Relaxed point defects in ZrTi2O6 (Pbcn)

Each is one defect in a periodic cell, named by the atoms that it adds and removes. Nearby atoms may have rearranged, and its site needn't be the most stable one. Unless it was free, the lattice is the bulk crystal's, which may come from another functional.

O in place of one Zr atom (O97Ti32Zr15, charge -4), loosely relaxed in r2SCAN:
144
Lattice="0 -10.6646 0 0 -5.3323 10.0012 -14.2344 0 0" pbc="T T T"
O -12.981 -8.385 0.099
O -1.174 -10.203 0.241
O -8.349 -5.708 0.155
O -13.003 -2.997 0.177
O -8.335 -0.383 0.16
O -5.952 -7.568 0.324
O -1.133 -4.869 0.343
O -5.98 -2.226 0.319
O -10.766 -7.324 0.699
O -10.47 -9.965 0.775
Ti -2.481 -9.028 0.776
O -10.507 -4.641 0.769
O -10.849 -1.964 0.778
Ti -4.674 -6.348 0.922
Ti -2.409 -3.642 0.918
Ti -4.717 -1.005 0.907
Zr -14.2 -6.515 1.209
Zr -7.107 -3.928 1.243
Zr -7.111 -9.25 1.255
Zr -14.209 -1.178 1.286
Ti -9.539 -6.315 1.615
Ti -11.813 -3.61 1.608
Ti -9.518 -0.95 1.615
O -3.741 -10.013 1.729
Ti -11.923 -9.011 1.65
O -3.4 -7.399 1.738
O -3.703 -4.718 1.741
O -3.462 -2.06 1.745
O -12.964 -10.339 2.039
O -1.065 -8.245 1.993
O -13.084 -4.821 2.133
O -8.266 -7.55 2.175
O -8.262 -2.209 2.171
O -5.903 -11.064 2.336
O -5.882 -5.749 2.344
O -1.273 -3.107 2.372
O -12.824 -7.434 2.476
O -1.305 -11.187 2.638
O -8.342 -10.278 2.659
O -8.332 -4.953 2.655
O -13.026 -2.295 2.693
O -5.973 -8.471 2.827
O -5.959 -3.164 2.825
O -1.077 -5.818 2.88
O -10.464 -11.347 3.283
O -10.865 -8.706 3.305
O -10.476 -6.025 3.287
O -10.816 -3.35 3.254
Ti -2.385 -12.348 3.381
Ti -4.702 -9.703 3.416
O -0.942 -8.594 3.377
Ti -2.213 -7.183 3.42
Ti -4.687 -4.427 3.417
Zr -14.219 -4.058 3.738
Zr -7.107 -12.115 3.752
Zr -7.109 -6.774 3.758
Ti -11.858 -12.315 4.12
Ti -9.539 -9.699 4.117
Ti -11.917 -7.081 4.07
Ti -9.532 -4.388 4.09
O -3.773 -11.366 4.219
O -3.716 -6.063 4.216
O -3.408 -3.373 4.243
O -3.446 -8.698 4.27
O -13.053 -5.72 4.619
O -8.266 -8.458 4.674
O -8.263 -3.136 4.671
O -1.21 -12.948 4.804
O -12.945 -11.125 4.804
O -5.9 -10.296 4.845
O -5.877 -4.972 4.851
O -12.971 -3.044 5.14
O -8.339 -11.051 5.158
O -13.019 -8.175 5.244
O -1.53 -7.333 5.244
O -8.326 -5.709 5.167
O -5.97 -12.886 5.334
O -5.974 -7.561 5.331
O -1.091 -4.799 5.335
O -1.286 -10.339 5.478
O -10.786 -12.673 5.764
O -10.495 -9.978 5.79
O -10.77 -7.321 5.758
O -10.493 -4.655 5.772
Ti -4.706 -11.628 5.902
Ti -2.33 -9.011 5.895
Ti -4.634 -6.356 5.853
Ti -2.392 -3.634 5.88
Zr -0.01 -11.823 6.183
Zr -7.116 -9.241 6.248
Zr -14.187 -6.542 6.198
Zr -7.122 -3.922 6.24
Ti -11.885 -8.924 6.549
Ti -9.511 -11.63 6.603
Ti -9.525 -6.3 6.601
Ti -11.822 -3.607 6.582
O -3.38 -12.656 6.705
O -3.696 -4.687 6.717
O -3.765 -10.005 6.754
O -3.532 -7.375 6.886
O -8.253 -12.868 7.184
O -13.091 -10.165 7.186
O -8.268 -7.546 7.178
O -13.064 -4.853 7.151
O -1.231 -13.696 7.326
O -5.87 -5.732 7.34
O -5.904 -11.064 7.352
O -1.308 -8.476 7.478
O -12.981 -12.93 7.627
O -8.345 -10.272 7.66
O -13.033 -7.623 7.694
O -8.323 -4.953 7.673
O -5.948 -13.806 7.818
O -5.999 -8.475 7.844
O -1.148 -5.813 7.808
O -1.099 -11.136 7.902
O -10.811 -14.001 8.246
O -10.502 -11.331 8.258
O -10.848 -8.662 8.262
O -10.503 -5.997 8.275
Ti -4.747 -15.09 8.358
Ti -2.371 -12.34 8.378
Ti -4.705 -9.695 8.392
Ti -2.38 -7.041 8.408
Zr -14.229 -14.733 8.724
Zr -7.121 -6.76 8.741
Zr -7.111 -12.085 8.776
Zr -14.212 -9.397 8.764
Ti -9.527 -15.023 9.132
Ti -11.811 -12.377 9.09
Ti -9.537 -9.682 9.088
Ti -11.847 -7.012 9.098
O -3.411 -14.017 9.179
O -3.719 -11.358 9.243
O -3.434 -8.687 9.291
O -3.707 -6.002 9.278
O -13.102 -5.774 9.593
O -8.245 -13.791 9.673
O -13.03 -11.094 9.651
O -8.281 -8.453 9.679
O -5.895 -15.636 9.835
O -1.237 -12.96 9.797
O -5.888 -10.313 9.849
O -1.254 -7.606 9.896

O in place of one Zr atom (O97Ti32Zr15, charge -6), loosely relaxed in r2SCAN:
144
Lattice="0 -10.6646 0 0 -5.3323 10.0012 -14.2344 0 0" pbc="T T T"
O -12.95 -8.462 0.078
O -8.336 -5.711 0.13
O -12.981 -3.051 0.142
O -8.31 -0.377 0.146
O -1.124 -10.195 0.284
O -5.959 -7.536 0.298
O -5.951 -2.2 0.287
O -1.131 -4.899 0.382
O -10.756 -7.329 0.705
O -10.521 -4.662 0.748
O -10.453 -9.971 0.76
O -10.848 -1.97 0.761
Ti -2.342 -8.923 0.927
Ti -4.681 -6.289 0.867
Ti -4.677 -0.981 0.894
Ti -2.381 -3.661 0.957
Zr -7.112 -9.228 1.227
Zr -7.073 -3.924 1.202
Zr -0.07 -6.592 1.313
Zr -14.211 -1.18 1.294
Ti -11.915 -9.028 1.64
Ti -9.514 -6.32 1.626
Ti -11.816 -3.63 1.596
Ti -9.517 -0.958 1.588
O -3.729 -10.003 1.699
O -3.439 -7.328 1.687
O -3.724 -4.678 1.727
O -3.423 -2.037 1.752
O -12.94 -10.366 2.047
O -13.081 -4.85 2.149
O -1.22 -8.193 2.184
O -8.219 -7.517 2.185
O -8.25 -2.186 2.157
O -5.89 -11.067 2.316
O -5.953 -5.683 2.267
O -1.208 -3.049 2.352
O -12.829 -7.473 2.473
O -8.331 -10.261 2.637
O -8.382 -4.89 2.587
O -1.275 -11.144 2.679
O -12.997 -2.304 2.678
O -5.943 -8.47 2.804
O -5.973 -3.142 2.81
O -1.158 -5.754 2.925
O -10.798 -3.363 3.234
O -10.449 -11.359 3.271
O -10.828 -8.715 3.277
O -10.471 -6.039 3.284
Ti -2.342 -12.339 3.387
Ti -4.704 -9.744 3.356
Ti -4.71 -4.414 3.406
Ti -2.288 -7.126 3.568
Zr -7.098 -12.12 3.746
Zr -14.187 -4.072 3.74
Zr -6.991 -6.784 3.795
O -3.956 -6.115 3.985
Ti -11.826 -12.347 4.12
Ti -9.516 -9.703 4.098
Ti -11.909 -7.105 4.086
Ti -9.508 -4.401 4.069
O -3.774 -11.407 4.19
O -3.386 -8.761 4.166
O -3.363 -3.422 4.233
O -8.228 -8.463 4.649
O -0.922 -8.011 4.625
O -13.115 -5.819 4.62
O -8.242 -3.151 4.666
O -1.169 -12.993 4.793
O -12.938 -11.192 4.828
O -5.903 -10.33 4.798
O -5.862 -4.997 4.861
O -8.332 -11.063 5.145
O -8.304 -5.727 5.128
O -12.913 -3.119 5.113
O -12.886 -8.284 5.219
O -5.956 -12.909 5.32
O -5.891 -7.603 5.344
O -1.03 -4.799 5.367
O -1.331 -10.454 5.489
O -2.462 -6.812 5.572
O -10.725 -7.338 5.746
O -10.759 -12.693 5.751
O -10.473 -9.997 5.776
Ti -2.27 -8.993 5.777
O -10.478 -4.669 5.759
Ti -4.687 -11.636 5.883
Ti -4.434 -6.426 5.876
Ti -2.365 -3.638 5.881
Zr -0.189 -6.691 6.097
Zr -0.026 -11.837 6.217
Zr -7.116 -9.261 6.224
Zr -7.079 -3.936 6.231
Ti -9.514 -11.65 6.605
Ti -11.854 -8.961 6.565
Ti -9.517 -6.295 6.577
Ti -11.834 -3.661 6.602
O -3.375 -12.704 6.691
O -3.732 -10.074 6.66
O -3.655 -4.735 6.713
O -8.227 -12.864 7.176
O -13.09 -10.195 7.217
O -3.811 -7.691 7.202
O -8.267 -7.541 7.151
O -13.051 -4.89 7.156
O -1.203 -13.685 7.31
O -5.885 -11.022 7.305
O -1.247 -8.419 7.339
O -5.799 -5.756 7.344
O -12.961 -12.952 7.616
O -8.352 -10.28 7.647
O -13.035 -7.634 7.646
O -8.29 -4.957 7.659
O -5.917 -13.8 7.799
O -1.167 -5.843 7.817
O -1.119 -11.124 7.931
O -6.114 -8.507 7.855
O -10.786 -14.012 8.244
O -10.519 -11.345 8.248
Ti -4.631 -9.552 8.254
O -10.832 -8.666 8.264
O -10.49 -6.005 8.265
Ti -4.696 -15.06 8.387
Ti -2.398 -12.367 8.389
Ti -2.41 -7.091 8.415
Zr -14.232 -14.785 8.71
Zr -7.075 -12.047 8.745
Zr -7.095 -6.747 8.695
Zr -14.23 -9.436 8.771
Ti -11.862 -7.033 9.05
Ti -9.514 -15.027 9.119
Ti -11.834 -12.383 9.117
Ti -9.522 -9.693 9.091
O -3.375 -14.009 9.193
O -3.723 -11.325 9.17
O -3.668 -5.995 9.284
O -3.358 -8.729 9.35
O -13.108 -5.817 9.597
O -8.238 -13.78 9.662
O -13.083 -11.166 9.694
O -8.292 -8.448 9.672
O -5.863 -15.603 9.831
O -1.199 -12.975 9.778
O -5.859 -10.259 9.781
O -1.219 -7.645 9.854

O in place of one Zr atom (O97Ti32Zr15, charge +3, atomic moments summing to 0.9 μB), loosely relaxed in r2SCAN:
144
Lattice="0 -10.6646 0 0 -5.3323 10.0012 -14.2344 0 0" pbc="T T T"
O -13.013 -8.319 0.154
O -8.365 -5.693 0.163
O -1.171 -4.88 0.233
O -13.036 -2.964 0.213
O -8.306 -0.362 0.153
O -5.965 -7.551 0.331
O -5.951 -2.205 0.327
O -1.122 -10.245 0.403
O -10.799 -7.34 0.727
O -10.381 -9.906 0.778
O -10.538 -4.677 0.768
O -10.808 -1.997 0.765
Ti -4.717 -6.324 0.915
Ti -2.434 -3.672 0.85
Ti -4.712 -0.96 0.887
Ti -2.347 -8.934 0.961
Zr -7.113 -3.883 1.234
Zr -0.061 -1.424 1.211
O -12.79 -10.613 1.283
Zr -7.119 -9.234 1.255
Zr -0.034 -6.562 1.251
Ti -11.749 -8.832 1.544
Ti -11.838 -3.664 1.584
Ti -9.468 -0.927 1.573
O -3.45 -7.334 1.742
Ti -9.515 -6.285 1.656
O -3.736 -4.648 1.719
O -3.349 -1.961 1.743
O -3.664 -9.998 1.755
O -13.107 -4.846 2.141
O -1.206 -8.179 2.229
O -8.28 -7.559 2.174
O -8.269 -2.2 2.171
O -5.86 -11.034 2.343
O -5.897 -5.715 2.346
O -1.213 -2.963 2.283
O -12.865 -7.488 2.513
O -8.342 -10.302 2.68
O -8.331 -4.963 2.652
O -13.026 -2.302 2.72
O -5.953 -8.449 2.829
O -1.17 -5.694 2.836
O -5.958 -3.125 2.832
O -0.905 -10.99 3.044
O -10.555 -11.331 3.244
O -10.904 -8.726 3.265
O -10.495 -6.019 3.284
O -10.823 -3.359 3.266
Ti -4.7 -9.688 3.375
Ti -2.297 -7.059 3.407
Ti -4.773 -4.435 3.372
Ti -2.564 -1.869 3.487
Zr -7.117 -12.075 3.75
O -14.154 -10.281 3.672
Zr -7.117 -6.798 3.751
Zr -0.001 -4.076 3.753
Ti -11.658 -12.539 4.019
Ti -9.535 -9.685 4.123
Ti -11.935 -7.057 4.093
Ti -9.46 -4.436 4.13
O -3.335 -8.724 4.235
O -3.739 -6.018 4.217
O -3.411 -3.357 4.231
O -3.676 -11.33 4.258
O -13.334 -11 4.477
O -8.28 -8.45 4.67
O -13.067 -5.698 4.663
O -8.277 -3.126 4.668
O -1.216 -12.995 4.793
O -5.891 -10.304 4.819
O -5.904 -4.964 4.847
O -1.367 -7.498 4.983
O -8.374 -11.034 5.157
O -8.339 -5.716 5.154
O -13.019 -2.968 5.218
O -5.967 -12.865 5.33
O -13.026 -8.182 5.268
O -5.957 -7.559 5.326
O -1.13 -4.858 5.36
O -10.567 -9.997 5.744
O -10.882 -12.628 5.762
O -10.787 -7.334 5.76
Ti -4.72 -6.284 5.845
O -10.5 -4.649 5.781
Ti -4.767 -11.594 5.927
Ti -2.397 -3.674 5.916
Ti -2.492 -8.837 5.952
O -1.444 -10.612 6.204
Zr -7.117 -9.235 6.244
Zr -14.202 -6.565 6.246
Zr -14.185 -12.101 6.285
Zr -7.125 -3.884 6.267
Ti -11.887 -8.936 6.538
Ti -9.519 -11.623 6.614
Ti -9.519 -6.322 6.587
O -3.429 -12.664 6.735
O -3.853 -9.91 6.725
O -3.703 -4.679 6.734
Ti -11.805 -3.677 6.652
O -3.437 -7.341 6.77
O -13.113 -10.251 7.088
O -8.284 -12.87 7.173
O -8.273 -7.551 7.168
O -1.204 -13.636 7.29
O -5.932 -11.025 7.346
O -1.225 -8.322 7.346
O -5.876 -5.691 7.336
O -13.064 -4.885 7.266
O -1.315 -10.946 7.634
O -8.365 -10.277 7.648
O -13.017 -12.989 7.718
O -8.321 -4.958 7.663
O -5.956 -13.768 7.83
O -6.002 -8.426 7.835
O -13.024 -7.617 7.775
O -1.15 -5.731 7.87
O -10.819 -13.977 8.256
O -10.521 -11.317 8.26
O -10.84 -8.675 8.28
O -10.495 -5.984 8.274
Ti -4.76 -15.05 8.388
Ti -2.593 -12.472 8.43
Ti -4.756 -9.647 8.412
Ti -2.399 -6.978 8.39
Zr -14.193 -9.361 8.721
Zr -7.12 -6.752 8.727
Zr -0.044 -14.693 8.78
Zr -7.118 -12.082 8.774
Ti -9.482 -14.979 9.092
Ti -11.837 -12.31 9.107
Ti -9.477 -9.718 9.115
Ti -11.645 -7.141 9.071
O -3.399 -14.004 9.223
O -3.743 -11.316 9.229
O -3.419 -8.643 9.248
O -3.715 -5.985 9.241
O -13.087 -11.061 9.627
O -8.232 -13.759 9.665
O -1.215 -12.942 9.724
O -8.28 -8.437 9.672
O -5.917 -10.29 9.838
O -1.223 -7.652 9.783
O -5.87 -15.61 9.854
O -12.922 -5.613 9.856

O in place of one Zr atom (O97Ti32Zr15, charge +1, atomic moments summing to 0.9 μB), loosely relaxed in r2SCAN:
144
Lattice="0 -10.6646 0 0 -5.3323 10.0012 -14.2344 0 0" pbc="T T T"
O -8.364 -0.378 0.147
O -12.978 -8.402 0.17
O -8.341 -5.702 0.15
O -13.03 -3.05 0.159
O -1.157 -10.206 0.334
O -5.978 -7.561 0.324
O -1.175 -4.894 0.284
O -5.979 -2.209 0.319
O -10.775 -7.326 0.736
O -10.532 -9.976 0.783
O -10.522 -4.674 0.763
O -10.851 -1.99 0.781
Ti -4.723 -6.324 0.92
Ti -2.442 -3.671 0.877
Ti -4.711 -0.97 0.89
Ti -2.362 -8.936 0.956
Zr -7.106 -9.245 1.249
Zr -7.082 -3.888 1.236
Zr -0.067 -6.554 1.267
Zr -0.117 -1.302 1.251
Ti -11.874 -3.661 1.544
Ti -11.715 -8.771 1.57
Ti -9.451 -6.267 1.615
Ti -9.506 -0.97 1.584
O -3.734 -9.993 1.71
O -3.456 -7.339 1.748
O -3.745 -4.677 1.721
O -3.445 -2.036 1.712
O -1.211 -8.186 2.228
O -8.262 -7.544 2.177
O -13.116 -4.841 2.158
O -8.272 -2.204 2.181
O -5.902 -11.028 2.322
O -5.903 -5.713 2.334
O -1.246 -3.065 2.297
O -13.011 -10.281 2.384
O -12.858 -7.429 2.521
O -1.286 -11.185 2.716
O -8.363 -10.276 2.651
O -8.326 -4.947 2.651
O -13.014 -2.289 2.674
O -5.962 -8.453 2.833
O -5.959 -3.121 2.831
O -1.173 -5.722 2.858
O -10.812 -3.378 3.243
O -10.502 -11.346 3.279
O -10.856 -8.661 3.287
O -10.477 -5.988 3.264
Ti -2.432 -12.369 3.365
Ti -4.703 -9.706 3.374
Ti -2.307 -7.075 3.415
Ti -4.714 -4.387 3.396
O -13.488 -10.084 3.636
Zr -7.101 -12.085 3.75
Zr -7.085 -6.777 3.761
Zr -0.031 -4.056 3.757
Ti -11.648 -12.566 4.013
Ti -11.881 -6.933 4.013
Ti -9.521 -9.685 4.109
Ti -9.45 -4.408 4.139
O -3.774 -11.362 4.214
O -3.338 -8.722 4.21
O -3.745 -6.044 4.217
O -3.404 -3.377 4.238
O -13.02 -11.015 4.509
O -8.283 -8.447 4.677
O -13.085 -5.684 4.662
O -8.263 -3.127 4.68
O -1.21 -12.986 4.784
O -5.908 -10.295 4.821
O -5.908 -4.973 4.83
O -1.312 -7.515 4.979
O -8.359 -11.04 5.153
O -8.365 -5.728 5.159
O -13.006 -2.943 5.184
O -5.97 -12.881 5.336
O -12.927 -8.137 5.304
O -5.961 -7.564 5.333
O -1.145 -4.855 5.355
O -10.835 -12.643 5.75
O -1.289 -10.435 5.652
O -10.525 -9.983 5.77
O -10.921 -7.324 5.779
O -10.52 -4.651 5.767
Ti -4.722 -11.616 5.88
Ti -2.415 -8.93 5.887
Ti -4.701 -6.3 5.864
Ti -2.423 -3.648 5.88
Zr -7.115 -9.241 6.246
Zr -0.057 -12.012 6.287
Zr -14.227 -6.527 6.266
Zr -7.09 -3.906 6.267
Ti -9.498 -11.628 6.617
Ti -9.555 -6.299 6.63
Ti -11.831 -3.634 6.627
O -3.401 -12.657 6.726
O -3.776 -9.961 6.714
Ti -11.792 -9 6.697
O -3.43 -7.347 6.75
O -3.724 -4.672 6.733
O -13.091 -10.238 7.108
O -8.268 -12.874 7.176
O -8.31 -7.54 7.172
O -13.072 -4.867 7.215
O -1.201 -13.667 7.29
O -5.916 -11.028 7.324
O -5.907 -5.686 7.321
O -1.252 -8.376 7.367
O -8.377 -4.955 7.647
O -13.006 -12.961 7.685
O -8.367 -10.276 7.651
O -13.038 -7.637 7.744
O -5.952 -13.774 7.831
O -1.184 -11.1 7.806
O -5.996 -8.438 7.829
O -1.168 -5.771 7.852
O -10.826 -13.989 8.251
O -10.529 -11.323 8.258
O -10.843 -8.664 8.305
O -10.543 -5.998 8.279
Ti -4.721 -15.042 8.401
Ti -2.499 -12.416 8.413
Ti -4.736 -9.683 8.38
Ti -2.418 -7.029 8.382
Zr -0.008 -9.407 8.724
Zr -7.116 -6.751 8.736
Zr -0.024 -14.746 8.784
Zr -7.094 -12.089 8.754
Ti -9.525 -15.016 9.11
Ti -11.849 -12.334 9.089
Ti -9.506 -9.692 9.121
Ti -11.873 -6.984 9.149
O -3.39 -14.003 9.223
O -3.744 -11.338 9.224
O -3.421 -8.676 9.229
O -3.739 -6.01 9.225
O -8.275 -13.789 9.675
O -13.09 -11.114 9.654
O -8.279 -8.443 9.68
O -5.911 -15.631 9.819
O -1.204 -12.967 9.757
O -5.906 -10.299 9.823
O -1.256 -7.642 9.832
O -13.089 -5.761 9.8

O in place of one Zr atom (O97Ti32Zr15, charge +5, atomic moments summing to 2.6 μB), loosely relaxed in r2SCAN:
144
Lattice="0 -10.6646 0 0 -5.3323 10.0012 -14.2344 0 0" pbc="T T T"
O -8.326 -0.375 0.142
O -13.017 -8.295 0.156
O -8.341 -5.701 0.16
O -1.173 -4.869 0.232
O -13.04 -2.963 0.229
O -5.915 -7.561 0.341
O -5.965 -2.221 0.324
O -1.123 -10.237 0.419
O -10.809 -7.337 0.736
O -10.394 -9.909 0.772
O -10.518 -4.68 0.759
O -10.816 -1.998 0.767
Ti -2.432 -9.021 0.859
Ti -4.691 -6.316 0.917
Ti -2.445 -3.662 0.856
Ti -4.737 -0.984 0.896
Zr -0.028 -6.512 1.196
Zr -7.115 -3.888 1.235
Zr -0.054 -1.445 1.224
O -12.805 -10.604 1.288
Zr -7.103 -9.246 1.266
Ti -11.749 -8.848 1.539
Ti -9.487 -6.295 1.621
Ti -11.825 -3.672 1.576
Ti -9.473 -0.938 1.576
O -3.298 -7.338 1.748
O -3.722 -4.661 1.739
O -3.686 -10.005 1.758
O -3.364 -1.972 1.751
O -13.085 -4.865 2.145
O -1.282 -8.142 2.173
O -8.271 -7.565 2.168
O -8.272 -2.204 2.175
O -5.866 -11.026 2.347
O -1.219 -2.964 2.284
O -5.87 -5.727 2.353
O -12.958 -7.539 2.531
O -8.345 -10.301 2.674
O -8.32 -4.979 2.657
O -13.025 -2.313 2.726
O -5.933 -8.443 2.834
O -1.15 -5.697 2.831
O -5.959 -3.122 2.826
O -0.913 -10.985 3.04
O -10.564 -11.317 3.242
O -10.51 -5.999 3.249
O -10.913 -8.693 3.252
O -10.81 -3.352 3.255
Ti -4.694 -9.681 3.405
Ti -4.784 -4.415 3.376
Ti -2.31 -6.981 3.517
Ti -2.567 -1.872 3.491
O -14.16 -10.275 3.666
Zr -7.116 -12.067 3.751
Zr -7.115 -6.795 3.751
Zr -0.003 -4.083 3.752
Ti -11.655 -12.543 4.015
Ti -11.924 -6.972 3.98
Ti -9.541 -9.676 4.093
Ti -9.448 -4.416 4.126
O -3.325 -8.695 4.249
O -3.724 -6.002 4.249
O -3.423 -3.352 4.242
O -3.669 -11.319 4.261
O -13.341 -10.984 4.48
O -8.298 -8.442 4.667
O -13.088 -5.696 4.667
O -8.275 -3.122 4.674
O -1.216 -13.01 4.786
O -5.888 -10.302 4.826
O -5.913 -4.979 4.843
O -1.272 -7.553 4.963
O -8.366 -5.727 5.148
O -8.367 -11.023 5.154
O -13.013 -2.965 5.215
O -5.965 -12.87 5.327
O -12.949 -8.143 5.322
O -5.965 -7.565 5.333
O -1.154 -4.88 5.356
O -10.544 -10.001 5.743
O -10.867 -12.636 5.754
O -10.939 -7.335 5.752
O -10.514 -4.659 5.76
Ti -4.762 -11.606 5.926
Ti -4.746 -6.295 5.878
Ti -2.41 -3.682 5.922
Ti -2.49 -8.853 5.961
O -1.43 -10.607 6.2
Zr -7.128 -9.246 6.237
Zr -14.194 -12.122 6.271
Zr -14.21 -6.518 6.3
Zr -7.12 -3.888 6.265
Ti -9.496 -11.644 6.608
Ti -11.805 -9.02 6.64
Ti -9.546 -6.313 6.585
Ti -11.793 -3.662 6.645
O -3.42 -12.667 6.733
O -3.839 -9.913 6.732
O -3.722 -4.684 6.743
O -3.427 -7.338 6.762
O -13.111 -10.241 7.072
O -8.27 -12.884 7.177
O -8.324 -7.561 7.16
O -1.199 -13.635 7.274
O -1.219 -8.299 7.343
O -5.899 -5.7 7.34
O -13.063 -4.872 7.264
O -5.91 -11.042 7.358
O -1.303 -10.936 7.631
O -8.35 -10.295 7.649
O -8.357 -4.981 7.636
O -13.012 -12.98 7.714
O -5.957 -13.78 7.833
O -6.022 -8.441 7.839
O -13.027 -7.615 7.81
O -1.158 -5.706 7.892
O -10.526 -11.304 8.239
O -10.813 -13.966 8.254
O -10.832 -8.669 8.294
O -10.519 -5.978 8.262
Ti -4.775 -15.07 8.389
Ti -2.567 -12.447 8.415
Ti -4.756 -9.646 8.407
Ti -2.404 -6.971 8.396
Zr -14.204 -9.335 8.727
Zr -7.146 -6.772 8.731
Zr -0.031 -14.667 8.771
Zr -7.088 -12.101 8.771
Ti -9.483 -14.977 9.097
Ti -11.831 -12.304 9.102
Ti -9.461 -9.735 9.114
Ti -11.671 -7.114 9.086
O -3.406 -14.002 9.209
O -3.72 -11.313 9.241
O -3.424 -8.634 9.248
O -3.709 -5.973 9.264
O -13.078 -11.036 9.606
O -8.212 -13.775 9.664
O -1.209 -12.944 9.689
O -8.279 -8.446 9.67
O -1.226 -7.646 9.786
O -5.885 -15.63 9.854
O -5.88 -10.314 9.866
O -12.934 -5.601 9.86

O in place of one Zr atom (O97Ti32Zr15, charge -1, atomic moments summing to 0.9 μB), loosely relaxed in r2SCAN:
144
Lattice="0 -10.6646 0 0 -5.3323 10.0012 -14.2344 0 0" pbc="T T T"
O -12.968 -8.431 0.145
O -13.025 -3.064 0.149
O -8.356 -0.368 0.149
O -8.352 -5.688 0.155
O -1.15 -10.222 0.317
O -5.983 -7.554 0.331
O -1.177 -4.904 0.336
O -5.982 -2.209 0.324
O -10.773 -7.32 0.73
O -10.525 -9.972 0.784
O -10.531 -4.667 0.763
O -10.853 -1.991 0.785
Ti -4.715 -6.321 0.915
Ti -2.438 -3.67 0.889
Ti -4.708 -0.966 0.895
Ti -2.35 -8.951 0.968
Zr -7.094 -3.895 1.225
Zr -0.105 -1.317 1.224
Zr -7.114 -9.24 1.254
Zr -0.063 -6.569 1.302
Ti -11.712 -8.751 1.566
Ti -9.479 -6.252 1.648
Ti -11.89 -3.67 1.552
Ti -9.507 -0.959 1.584
O -3.741 -10 1.714
O -3.446 -7.339 1.737
O -3.745 -4.68 1.73
O -3.452 -2.039 1.719
O -8.269 -7.533 2.182
O -13.134 -4.841 2.168
O -8.276 -2.196 2.18
O -5.914 -11.033 2.325
O -12.996 -10.293 2.339
O -1.21 -8.209 2.265
O -5.906 -5.712 2.335
O -1.252 -3.064 2.315
O -12.851 -7.444 2.527
O -1.29 -11.189 2.669
O -8.37 -10.271 2.653
O -8.336 -4.935 2.65
O -13.013 -2.294 2.655
O -5.973 -8.452 2.832
O -5.972 -3.123 2.829
O -1.173 -5.738 2.883
O -10.818 -3.381 3.245
O -10.5 -11.349 3.278
O -10.855 -8.682 3.289
O -10.481 -6.01 3.288
Ti -2.42 -12.353 3.368
Ti -4.706 -9.703 3.386
Ti -2.333 -7.086 3.438
Ti -4.723 -4.384 3.406
O -13.477 -10.073 3.593
Zr -7.105 -12.093 3.755
Zr -7.084 -6.773 3.76
Zr -0.028 -4.046 3.77
Ti -11.656 -12.562 4.015
Ti -9.523 -9.689 4.132
Ti -11.911 -7.029 4.114
Ti -9.472 -4.435 4.15
O -3.779 -11.362 4.214
O -3.368 -8.719 4.19
O -3.759 -6.034 4.219
O -3.409 -3.371 4.241
O -13.032 -11.019 4.462
O -8.267 -8.457 4.681
O -13.066 -5.69 4.664
O -8.273 -3.133 4.683
O -1.217 -12.972 4.788
O -5.911 -10.294 4.828
O -5.911 -4.961 4.837
O -1.373 -7.483 4.999
O -8.367 -11.046 5.156
O -8.35 -5.722 5.162
O -13.006 -2.934 5.166
O -5.974 -12.877 5.339
O -13.003 -8.163 5.266
O -5.965 -7.559 5.333
O -1.24 -10.373 5.427
O -1.133 -4.837 5.36
O -10.833 -12.637 5.745
O -10.551 -9.982 5.766
Ti -2.309 -9.04 5.828
O -10.776 -7.316 5.769
O -10.518 -4.64 5.786
Ti -4.711 -11.614 5.893
Ti -4.689 -6.31 5.883
Ti -2.418 -3.635 5.886
Zr -14.214 -6.563 6.231
Zr -0.113 -11.887 6.277
Zr -7.104 -9.234 6.259
Zr -7.091 -3.897 6.271
Ti -9.515 -11.615 6.625
Ti -11.87 -8.909 6.587
Ti -9.533 -6.302 6.631
Ti -11.852 -3.618 6.619
O -3.384 -12.645 6.726
O -3.756 -9.985 6.716
O -3.717 -4.658 6.736
O -3.458 -7.339 6.775
O -13.114 -10.217 7.104
O -8.272 -12.855 7.187
O -8.265 -7.528 7.183
O -13.072 -4.869 7.2
O -1.211 -13.664 7.307
O -5.922 -11.026 7.327
O -5.897 -5.682 7.328
O -1.26 -8.431 7.372
O -8.376 -10.259 7.649
O -13.003 -12.936 7.66
O -13.04 -7.623 7.725
O -8.352 -4.926 7.666
O -5.948 -13.764 7.837
O -5.978 -8.44 7.837
O -1.159 -5.802 7.84
O -1.15 -11.142 7.903
O -10.832 -13.989 8.248
O -10.533 -11.323 8.267
O -10.858 -8.656 8.278
O -10.527 -5.996 8.29
Ti -4.705 -15.025 8.411
Ti -2.435 -12.39 8.424
Ti -4.71 -9.693 8.364
Ti -2.425 -7.045 8.357
Zr -0.017 -9.442 8.738
Zr -7.101 -6.74 8.742
Zr -0.023 -14.76 8.766
Zr -7.108 -12.07 8.772
Ti -9.523 -15.005 9.104
Ti -11.871 -12.339 9.072
Ti -9.537 -9.668 9.102
Ti -11.846 -7.007 9.137
O -3.381 -14.014 9.241
O -3.741 -11.347 9.229
O -3.418 -8.684 9.238
O -3.735 -6.016 9.23
O -8.277 -13.775 9.684
O -13.092 -11.13 9.683
O -8.287 -8.435 9.68
O -5.904 -15.62 9.828
O -1.203 -13.004 9.807
O -5.904 -10.296 9.821
O -1.258 -7.658 9.832
O -13.085 -5.783 9.773
